Relaxed surfaces of MnAl (P4/mmm)

Miller indices refer to the conventional cell with roughly a = 2.7 Å, c = 3.6 Å. A slab's termination, or an adsorbate's site, needn't be the most stable one. Unless it was free, the lattice is the bulk crystal's, which may come from another functional.

A (201) slab (16 Al and 16 Mn atoms, net moment 0.2 μB), relaxed in r2SCAN:
32
Lattice="2.7862 0 0 0 15.3574 0 0 0 24.6653" pbc="T T F"
Mn 0 0.07 7.17
Al 1.393 13.228 7.744
Al 1.393 5.531 7.769
Mn 0 3.299 8.253
Mn 0 11.033 8.439
Al 1.393 8.808 8.969
Al 1.393 1.189 9.117
Mn 0 6.663 9.666
Mn 0 14.375 9.808
Al 1.393 4.465 10.301
Al 1.393 12.224 10.417
Mn 0 2.311 11.025
Mn 0 10.026 11.056
Al 1.393 7.824 11.623
Al 1.393 0.164 11.728
Mn 0 5.639 12.278
Mn 0 13.353 12.387
Al 1.393 3.471 12.937
Al 1.393 11.168 13.042
Mn 0 1.324 13.641
Mn 0 8.966 13.609
Al 1.393 6.768 14.249
Al 1.393 14.528 14.365
Mn 0 4.617 14.858
Mn 0 12.329 14.999
Al 1.393 2.446 15.548
Al 1.393 10.184 15.696
Mn 0 7.959 16.226
Mn 0 0.336 16.412
Al 1.393 5.765 16.921
Al 1.393 13.461 16.896
Mn 0 3.565 17.496
